Relaxed surfaces of LiDyO2 (R-3m)

Miller indices refer to the conventional cell with roughly a = 3.3 Å, c = 14.9 Å. A slab's termination, or an adsorbate's site, needn't be the most stable one. Unless it was free, the lattice is the bulk crystal's, which may come from another functional.

A (0001) slab (6 Dy, 6 Li and 12 O atoms), relaxed in r2SCAN+rVV10 with the first 10 atoms held:
24
Lattice="3.3458 0 0 0 5.7951 0 0 0 30.2512" pbc="T T F"
Li 0 1.932 12.64
Li 1.673 4.829 12.64
O 1.673 0.966 13.94
O 0 3.863 13.94
Dy 0 0 15.126
Dy 1.673 2.898 15.126
O 0 1.932 16.311
O 1.673 4.829 16.311
Li 1.673 0.966 17.611
Li 0 3.863 17.611
Li 0 0.204 8.097
O 1.673 5.011 8.885
O 0 1.803 9.093
Dy 0 3.834 9.996
Dy 1.673 0.968 10.324
O 1.673 2.984 11.275
O 0 5.712 11.4
O 0 0.083 18.851
O 1.673 2.811 18.976
Dy 1.673 4.827 19.927
Dy 0 1.961 20.255
O 0 3.993 21.158
O 1.673 0.784 21.366
Li 0 5.591 22.155

A (10-17) slab (14 Dy, 14 Li and 28 O atoms), relaxed in r2SCAN+rVV10 with the first 22 atoms held:
56
Lattice="6.6916 0 0 -1.6729 8.3914 0 0 0 27.354" pbc="T T F"
O 1.673 3.121 11.578
O 5.019 3.121 11.578
Dy 0 1.641 11.961
Dy 3.346 1.641 11.961
O 1.673 0.161 12.343
O 5.019 0.161 12.343
Li 1.673 7.004 12.819
Li 5.019 7.004 12.819
O 0 5.455 13.294
O 3.346 5.455 13.294
Dy 1.673 3.975 13.677
Dy 5.019 3.975 13.677
O 0 2.495 14.06
O 3.346 2.495 14.06
Li 1.673 0.947 14.535
Li 5.019 0.947 14.535
O 1.673 7.79 15.011
O 5.019 7.79 15.011
Dy 0 6.31 15.393
Dy 3.346 6.31 15.393
O 1.673 4.83 15.776
O 5.019 4.83 15.776
Li 5.079 7.889 7.79
O -0.101 6.785 8.165
O 3.585 6.775 8.17
Dy 1.738 5.462 8.442
Dy 5.094 5.188 8.801
O 3.286 3.936 9.037
O 0.214 4.02 9.037
Li 4.43 2.443 9.5
Li 1.61 2.81 9.554
O 0.049 0.754 9.816
O 3.413 0.846 9.908
Dy 3.395 7.739 10.195
Dy 0.054 7.758 10.184
O 1.728 6.209 10.504
O 5.072 6.248 10.676
Li 0.252 4.681 11.047
Li 3.201 4.719 11.105
Li 3.49 3.232 16.249
Li -0.252 3.269 16.307
O 1.62 1.703 16.678
O 4.963 1.742 16.85
Dy 3.296 0.212 17.159
Dy 6.637 0.193 17.17
O 3.279 7.104 17.446
O -0.049 7.196 17.538
Li 5.082 5.14 17.8
Li 2.262 5.508 17.854
O -0.214 3.931 18.317
O 3.406 4.014 18.317
Dy 1.598 2.762 18.553
Dy 4.953 2.489 18.912
O 0.101 1.166 19.189
O 3.107 1.176 19.184
Li 1.612 0.061 19.564

A (10-14) slab (7 Dy, 7 Li and 14 O atoms), relaxed in r2SCAN+rVV10 with the first 12 atoms held:
28
Lattice="3.3458 0 0 0 6.2953 0 0 0 29.137" pbc="T T F"
O 0 6.136 12.245
Dy 1.673 1.369 12.281
O 0 2.898 12.316
Li 1.673 4.517 12.281
O 1.673 1.619 14.533
Li 0 0 14.569
Dy 0 3.148 14.569
O 1.673 4.676 14.604
O 0 3.397 16.821
O 0 0.159 16.892
Li 1.673 1.778 16.856
Dy 1.673 4.926 16.856
Dy 1.673 4.108 7.729
O 0 2.645 7.819
O 0 5.628 7.776
Li 1.673 1.241 7.972
Li 0 2.734 9.906
O 1.673 4.347 9.899
O 1.673 1.112 10.028
Dy 0 5.883 9.978
O 1.673 5.183 19.109
Dy 0 0.413 19.159
O 1.673 1.948 19.238
Li 0 3.561 19.231
Li 1.673 5.055 21.165
O 0 3.651 21.318
O 0 0.667 21.361
Dy 1.673 2.187 21.408

A (01-12) slab (12 Dy, 12 Li and 24 O atoms), relaxed in r2SCAN+rVV10 with the first 20 atoms held:
48
Lattice="6.2953 0 0 2.7388 5.6683 0 0 0 31.5446" pbc="T T F"
Dy 4.108 2.578 13.072
Li 7.256 2.578 13.072
Li 5.478 5.412 13.072
Dy 8.625 5.412 13.072
O 2.58 1.619 14.443
O 5.637 1.562 14.401
O 3.858 4.396 14.401
O 7.097 4.453 14.443
Li 0.961 0.603 15.772
Dy 4.108 0.603 15.772
Dy 2.33 3.437 15.772
Li 5.478 3.437 15.772
O 3.858 2.421 17.102
O 7.097 2.478 17.143
O 5.319 5.312 17.143
O 8.376 5.255 17.102
Dy 2.33 1.462 18.473
Li 5.478 1.462 18.473
Li 3.699 4.296 18.473
Dy 6.847 4.296 18.473
Dy 6.666 4.181 7.953
O 6.626 2.198 8.44
O 4.862 5.009 8.439
Li 2 1.254 8.545
O 3.398 2.132 9.435
O 7.895 4.953 9.424
Dy 5.36 1.422 10.075
Dy 3.613 4.208 10.075
Li 2.412 1.514 10.992
Li 6.927 4.345 11.037
O 0.818 0.513 11.379
O 5.343 3.352 11.381
O 4.098 0.588 11.943
O 2.312 3.433 11.943
O 4.126 0.606 19.602
O 2.341 3.451 19.602
O 1.096 0.687 20.163
O 5.621 3.526 20.166
Li 8.545 5.363 20.507
Li 4.027 2.525 20.553
Dy 7.374 2.618 21.469
Dy 5.564 5.499 21.469
O 3.041 1.907 22.11
O 7.578 4.755 22.121
Li 4.439 2.785 23
O 6.108 1.842 23.105
O 4.315 4.699 23.106
Dy 8.807 5.527 23.591

A (0001) slab (10 Dy, 10 Li and 20 O atoms), relaxed in r2SCAN+rVV10 with the first 14 atoms held:
40
Lattice="3.3458 0 0 0 5.7951 0 0 0 40.1919" pbc="T T F"
O 0 1.932 16.311
O 1.673 4.829 16.311
Li 1.673 0.966 17.611
Li 0 3.863 17.611
O 0 0 18.911
O 1.673 2.898 18.911
Dy 0 1.932 20.096
Dy 1.673 4.829 20.096
O 1.673 0.966 21.281
O 0 3.863 21.281
Li 0 0 22.581
Li 1.673 2.898 22.581
O 0 1.932 23.881
O 1.673 4.829 23.881
Li 0 0.053 8.196
O 1.673 4.838 8.929
O 0 1.572 9.229
Dy 0 3.64 9.955
Dy 1.673 0.758 10.511
O 1.673 2.83 11.342
O 0 5.385 11.423
Li 1.673 4.439 12.514
Li 0 2.252 12.761
O 1.673 1.034 13.935
O 0 3.804 13.957
Dy 0 0.001 15.032
Dy 1.673 2.896 15.215
Dy 1.673 0.967 24.977
Dy 0 3.863 25.16
O 0 0.06 26.235
O 1.673 2.83 26.257
Li 0 1.612 27.431
Li 1.673 5.22 27.678
O 1.673 1.033 28.85
O 0 4.274 28.768
Dy 1.673 3.105 29.681
Dy 0 0.223 30.237
O 0 2.291 30.963
O 1.673 4.82 31.263
Li 0 3.81 31.996

A (10-17) slab (20 Dy, 20 Li and 40 O atoms), relaxed in r2SCAN+rVV10 with the first 30 atoms held:
80
Lattice="6.6916 0 0 -1.6729 8.3914 0 0 0 32.5028" pbc="T T F"
O 0 5.455 13.294
O 3.346 5.455 13.294
Dy 1.673 3.975 13.677
Dy 5.019 3.975 13.677
O 0 2.495 14.06
O 3.346 2.495 14.06
Li 1.673 0.947 14.535
Li 5.019 0.947 14.535
O 1.673 7.79 15.011
O 5.019 7.79 15.011
Dy 0 6.31 15.393
Dy 3.346 6.31 15.393
O 1.673 4.83 15.776
O 5.019 4.83 15.776
Li 0 3.281 16.251
Li 3.346 3.281 16.251
O 1.673 1.733 16.727
O 5.019 1.733 16.727
Dy 0 0.253 17.11
Dy 3.346 0.253 17.11
O 0 7.164 17.492
O 3.346 7.164 17.492
Li 1.673 5.616 17.968
Li 5.019 5.616 17.968
O 0 4.068 18.443
O 3.346 4.068 18.443
Dy 1.673 2.588 18.826
Dy 5.019 2.588 18.826
O 0 1.107 19.209
O 3.346 1.107 19.209
Li 5.095 7.813 7.658
O -0.08 6.773 8.102
O 3.62 6.761 8.133
Dy 1.773 5.46 8.415
Dy 5.134 5.179 8.816
O 3.309 3.95 9.044
O 0.259 4.036 9.059
Li 4.403 2.47 9.601
Li 1.65 2.828 9.567
O 0.055 0.8 9.779
O 3.432 0.872 9.923
Dy 0.082 7.814 10.094
Dy 3.423 7.755 10.144
O 1.75 6.245 10.458
O 5.138 6.287 10.654
Li 0.395 4.798 11.039
Li 3.235 4.565 11.078
O 4.911 3.088 11.565
O 1.68 3.159 11.586
Dy -0.035 1.675 11.883
Dy 3.319 1.559 12.055
O 5.021 0.14 12.301
O 1.606 0.16 12.261
Li -1.339 6.946 12.643
Li 2.057 6.983 12.802
Li -0.384 7.971 19.701
Li 3.012 8.008 19.86
O 1.74 6.403 20.242
O 5.016 6.423 20.202
Dy 0.027 5.004 20.448
Dy 3.381 4.888 20.62
O 1.666 3.404 20.917
O 5.126 3.475 20.938
Li 0.111 1.998 21.424
Li 2.951 1.765 21.463
O 4.9 0.276 21.849
O 1.596 0.318 22.045
Dy 1.591 7.141 22.409
Dy 4.942 7.199 22.359
O -0.086 5.691 22.58
O 3.291 5.763 22.724
Li 1.696 3.735 22.935
Li 5.634 4.093 22.902
O 3.087 2.527 23.444
O 0.037 2.613 23.459
Dy 4.903 1.384 23.687
Dy 1.573 1.102 24.088
O 1.753 8.181 24.4
O 4.745 8.193 24.37
Li 3.27 7.142 24.844

A (10-14) slab (10 Dy, 10 Li and 20 O atoms), relaxed in r2SCAN+rVV10 with the first 10 atoms held:
40
Lattice="3.3458 0 0 0 6.2953 0 0 0 36.0002" pbc="T T F"
O 1.673 4.676 14.604
O 0 3.397 16.821
O 0 0.159 16.892
Li 1.673 1.778 16.856
Dy 1.673 4.926 16.856
Dy 0 0.409 19.144
Li 0 3.556 19.144
O 1.673 5.176 19.109
O 1.673 1.937 19.179
O 0 0.659 21.396
Dy 1.673 4.086 7.63
O 0 2.621 7.703
O 0 5.614 7.769
Li 1.673 1.115 7.913
Li 0 2.605 9.663
O 1.673 4.236 9.79
O 1.673 1.02 9.975
Dy 0 5.735 10.009
Dy 1.673 1.505 12.17
O 0 2.978 12.347
O 0 6.201 12.264
Li 1.673 4.771 12.623
Li 0 0.035 14.487
O 1.673 1.612 14.483
Dy 0 3.11 14.583
Dy 1.673 2.225 21.417
O 0 3.723 21.517
Li 1.673 5.3 21.513
Li 0 0.563 23.377
O 1.673 2.357 23.653
O 1.673 5.429 23.736
Dy 0 3.829 23.83
O 0 4.315 26.025
Dy 1.673 5.895 25.991
O 0 1.099 26.211
Li 1.673 2.73 26.337
Li 0 4.22 28.088
O 1.673 6.015 28.231
O 1.673 2.714 28.297
Dy 0 1.249 28.37
